Relaxed surfaces of TaNb3N4 (P-6m2)

Miller indices refer to the conventional cell with roughly a = 2.9 Å, c = 11.5 Å. A slab's termination, or an adsorbate's site, needn't be the most stable one. Unless it was free, the lattice is the bulk crystal's, which may come from another functional.

A (10-10) slab (20 N, 15 Nb and 5 Ta atoms), relaxed in r2SCAN with the first 16 atoms held:
40
Lattice="2.9486 0 0 0 11.5179 0 0 0 25.9655" pbc="T T F"
N 0 1.427 10.855
N 0 4.319 10.855
N 0 7.199 10.855
N 0 10.091 10.855
Ta 0 0 12.557
Nb 0 2.881 12.557
Nb 0 5.759 12.557
Nb 0 8.637 12.557
N 1.474 1.427 13.408
N 1.474 4.319 13.408
N 1.474 7.199 13.408
N 1.474 10.091 13.408
Ta 1.474 0 15.111
Nb 1.474 2.881 15.111
Nb 1.474 5.759 15.111
Nb 1.474 8.637 15.111
Ta 0 0 7.484
Nb 0 2.881 7.458
Nb 0 5.759 7.457
Nb 0 8.637 7.458
N 1.474 1.422 8.307
N 1.474 4.314 8.295
N 1.474 7.204 8.295
N 1.474 10.096 8.307
Ta 1.474 0 10.004
Nb 1.474 2.883 9.993
Nb 1.474 5.759 9.992
Nb 1.474 8.635 9.993
N 0 1.42 15.952
N 0 4.318 15.956
N 0 7.2 15.956
N 0 10.097 15.952
Ta 0 0 17.718
Nb 0 2.881 17.719
Nb 0 5.759 17.725
Nb 0 8.636 17.719
N 1.474 1.425 18.307
N 1.474 4.319 18.313
N 1.474 7.199 18.313
N 1.474 10.093 18.307

A (10-11) slab (20 N, 15 Nb and 5 Ta atoms), relaxed in r2SCAN with the first 14 atoms held:
40
Lattice="2.9486 0 0 1.4743 11.7976 0 0 0 27.2613" pbc="T T F"
N 2.949 3.48 11.709
Nb 1.474 7.88 11.813
N 2.949 6.291 12.332
Ta 1.474 10.692 12.436
N 2.949 9.114 12.958
Nb 2.949 1.707 13.06
N 1.474 0.104 13.576
Nb 2.949 4.517 13.683
N 1.474 2.927 14.202
Nb 2.949 7.327 14.306
N 1.474 5.738 14.825
Ta 2.949 10.139 14.929
N 1.474 8.562 15.451
Nb 1.474 1.154 15.553
Ta 1.474 11.648 7.623
N 2.949 10.309 8.049
Nb 2.949 2.78 8.094
N 1.474 1.187 8.589
Nb 2.949 5.617 8.7
N 1.474 4.014 9.211
Nb 2.949 8.458 9.265
N 1.474 6.882 9.808
Ta 2.949 11.26 9.998
N 1.474 9.66 10.473
Nb 1.474 2.27 10.564
N 2.949 0.667 11.099
Nb 1.474 5.077 11.173
N 1.474 11.334 16.063
Nb 1.474 3.959 16.176
N 2.949 2.37 16.697
Nb 1.474 6.782 16.767
N 2.949 5.188 17.292
Ta 1.474 9.589 17.479
N 2.949 7.946 17.927
Nb 2.949 0.587 18.085
N 2.949 10.814 18.357
Nb 2.949 3.382 18.708
N 1.474 1.869 18.989
Nb 2.949 6.187 19.178
N 1.474 4.745 19.559

A (20-21) slab (36 N, 27 Nb and 9 Ta atoms), relaxed in r2SCAN with the first 28 atoms held:
72
Lattice="2.9486 0 0 1.4743 23.1769 0 0 0 26.6913" pbc="T T F"
N 2.949 3.918 11.31
Ta 1.474 11.166 11.257
N 2.949 6.78 11.627
Nb 1.474 14.029 11.574
N 2.949 9.654 11.946
Nb 1.474 16.89 11.892
Nb 1.474 19.751 12.209
N 2.949 12.491 12.26
Ta 1.474 22.614 12.526
N 2.949 15.365 12.579
Nb 2.949 2.3 12.843
N 2.949 18.228 12.896
Nb 2.949 5.161 13.161
N 2.949 21.102 13.215
N 1.474 0.762 13.529
Nb 2.949 8.022 13.478
N 1.474 3.636 13.848
Ta 2.949 10.885 13.795
Nb 2.949 13.748 14.112
N 1.474 6.499 14.165
Nb 2.949 16.609 14.43
N 1.474 9.373 14.484
Nb 2.949 19.47 14.747
N 1.474 12.21 14.798
N 1.474 15.084 15.117
Ta 2.949 22.333 15.064
Nb 1.474 2.019 15.381
N 1.474 17.946 15.434
Ta 1.474 23.047 7.636
Nb 2.949 2.835 7.792
Nb 2.949 5.721 8.089
N 2.949 21.762 8.203
Nb 2.949 8.583 8.409
N 1.474 1.303 8.453
Ta 2.949 11.447 8.748
N 1.474 4.179 8.766
Nb 2.949 14.308 9.045
N 1.474 7.064 9.084
N 1.474 9.94 9.412
Nb 2.949 17.169 9.367
Nb 2.949 20.055 9.609
N 1.474 12.767 9.73
N 1.474 15.643 10.04
Ta 2.949 22.918 10.039
Nb 1.474 2.593 10.301
N 1.474 18.547 10.322
Nb 1.474 5.446 10.61
N 1.474 21.377 10.682
Nb 1.474 8.304 10.931
N 2.949 1.057 11.003
Nb 1.474 4.876 15.701
N 1.474 20.829 15.746
Nb 1.474 7.751 15.987
N 2.949 0.479 16.059
N 2.949 3.358 16.387
Ta 1.474 10.629 16.397
N 2.949 6.221 16.678
Nb 1.474 13.483 16.701
N 2.949 9.025 17.02
Nb 1.474 16.333 17.023
N 2.949 11.918 17.138
Nb 1.474 19.181 17.338
N 2.949 14.814 17.455
Ta 1.474 22.034 17.646
N 2.949 17.685 17.777
Nb 2.949 1.707 17.965
N 2.949 20.562 18.089
Nb 2.949 4.557 18.285
N 1.474 0.224 18.4
Nb 2.949 7.403 18.441
N 1.474 3.112 18.728
N 1.474 6.027 18.984

A (10-12) slab (20 N, 15 Nb and 5 Ta atoms), relaxed in r2SCAN with the first 16 atoms held:
40
Lattice="2.9486 0 0 0 12.5994 0 0 0 25.5993" pbc="T T F"
Nb 0 0.563 10.952
Nb 1.474 6.861 10.951
N 0 5.201 11.146
N 1.474 11.489 11.141
Nb 0 3.194 12.119
Ta 1.474 9.494 12.119
N 1.474 1.533 12.313
N 0 7.844 12.318
Nb 0 5.826 13.286
Nb 1.474 12.127 13.286
N 1.474 4.166 13.481
N 0 10.454 13.475
Nb 1.474 2.159 14.453
Ta 0 8.459 14.453
N 0 0.498 14.648
N 1.474 6.809 14.653
Nb 0 5.109 7.551
Ta 1.474 11.396 7.57
N 0 9.978 7.739
N 1.474 3.65 7.756
Nb 1.474 1.629 8.577
Nb 0 7.906 8.572
N 1.474 6.256 8.785
N 0 12.543 8.764
Nb 1.474 4.235 9.808
Ta 0 10.531 9.821
N 0 2.534 9.974
N 1.474 8.861 9.985
Nb 1.474 4.798 15.59
Nb 0 11.1 15.592
N 0 3.128 15.794
N 1.474 9.41 15.786
Ta 1.474 7.398 16.841
Nb 0 1.096 16.86
N 0 5.722 16.95
N 1.474 11.997 16.953
N 1.474 2.22 17.917
Nb 0 3.748 17.852
N 0 8.494 17.908
Nb 1.474 10.048 17.853

A (20-23) slab (36 N, 27 Nb and 9 Ta atoms), relaxed in r2SCAN with the first 30 atoms held:
72
Lattice="2.9486 0 0 1.4743 24.2762 0 0 0 26.763" pbc="T T F"
N 2.949 0.28 11.131
N 1.474 9.306 11.442
Nb 1.474 19.931 11.387
Nb 1.474 4.659 11.69
N 2.949 18.298 11.741
N 2.949 3.024 12.044
Nb 2.949 13.663 11.994
N 1.474 12.015 12.343
Ta 1.474 22.665 12.296
Nb 1.474 7.39 12.599
N 2.949 21.042 12.653
Nb 2.949 16.394 12.902
N 2.949 5.757 12.952
Nb 2.949 1.122 13.205
N 1.474 14.759 13.255
Ta 1.474 10.124 13.508
N 2.949 23.75 13.554
Nb 2.949 19.125 13.81
N 2.949 8.501 13.865
Nb 2.949 3.853 14.114
N 1.474 17.492 14.164
Nb 1.474 12.857 14.417
N 1.474 2.218 14.467
Ta 2.949 21.859 14.719
N 2.949 11.209 14.766
Nb 2.949 6.584 15.022
N 1.474 20.236 15.077
Nb 1.474 15.588 15.325
N 1.474 4.951 15.376
Nb 1.474 0.316 15.628
Ta 1.474 24.065 7.597
N 2.949 22.691 7.891
Nb 2.949 2.691 8.378
N 1.474 1.04 8.689
Ta 1.474 11.569 8.808
Nb 2.949 20.685 9.018
N 2.949 10.193 9.093
Nb 2.949 5.449 9.281
N 1.474 19.264 9.371
N 1.474 3.803 9.62
Nb 1.474 14.437 9.594
N 2.949 12.799 9.914
Ta 2.949 23.455 9.924
Nb 2.949 8.223 10.123
N 1.474 21.835 10.26
Nb 1.474 17.244 10.418
N 1.474 6.597 10.51
Nb 1.474 1.928 10.773
N 2.949 15.59 10.807
Ta 2.949 10.937 11.132
N 2.949 13.95 15.678
Ta 2.949 9.316 15.997
N 1.474 22.934 15.972
Nb 1.474 18.333 16.202
N 1.474 7.616 16.279
Nb 1.474 3.055 16.506
N 2.949 16.695 16.561
N 2.949 1.413 16.866
Nb 2.949 12.039 16.878
N 1.474 10.441 16.992
Ta 1.474 21.049 17.196
Nb 1.474 5.766 17.392
N 2.949 19.38 17.475
N 2.949 4.095 17.734
Nb 2.949 14.754 17.783
N 1.474 13.218 17.91
Nb 1.474 23.772 18.091
N 2.949 22.197 18.206
Nb 2.949 17.495 18.542
N 1.474 16.022 18.77
Nb 2.949 2.236 18.851
N 1.474 0.746 19.071
